Relaxed surfaces of GaAs (F-43m)

Miller indices refer to the conventional cell with roughly a = 5.7 Å. A slab's termination, or an adsorbate's site, needn't be the most stable one. Unless it was free, the lattice is the bulk crystal's, which may come from another functional.

A (110) slab (4 As and 4 Ga atoms), relaxed in RPBE:
8
Lattice="4.1045 0 0 0 5.8047 0 0 0 20.0968" pbc="T T F"
As 2.052 1.47 6.715
Ga 0 0.271 7.448
Ga 2.052 2.75 8.89
As 0 4.215 9.083
As 2.052 1.313 11.014
Ga 0 5.653 11.207
Ga 2.052 3.173 12.649
As 0 4.372 13.382

A (110) slab with CO added as an adsorbate (8 As, 1 C, 8 Ga and 1 O atoms), relaxed in RPBE with the first 8 atoms held:
18
Lattice="4.1045 5.8047 0 -4.1045 5.8047 0 0 0 20.0968" pbc="T T F"
As -2.052 7.275 5.465
As 2.052 7.275 5.465
Ga 0 0.271 6.198
Ga 0 6.076 6.198
Ga -2.052 8.555 7.64
Ga 2.052 8.555 7.64
As 0 4.215 7.833
As 0 10.02 7.833
As -2.052 7.115 9.77
As 2.053 7.126 9.752
Ga 0.008 5.655 9.95
Ga -0.007 11.46 9.95
Ga 2.054 3.176 11.397
Ga -2.051 3.09 11.5
As 0.013 4.386 12.126
As -0.01 10.191 12.125
C 2.06 7.704 13.523
O 2.071 7.455 14.636
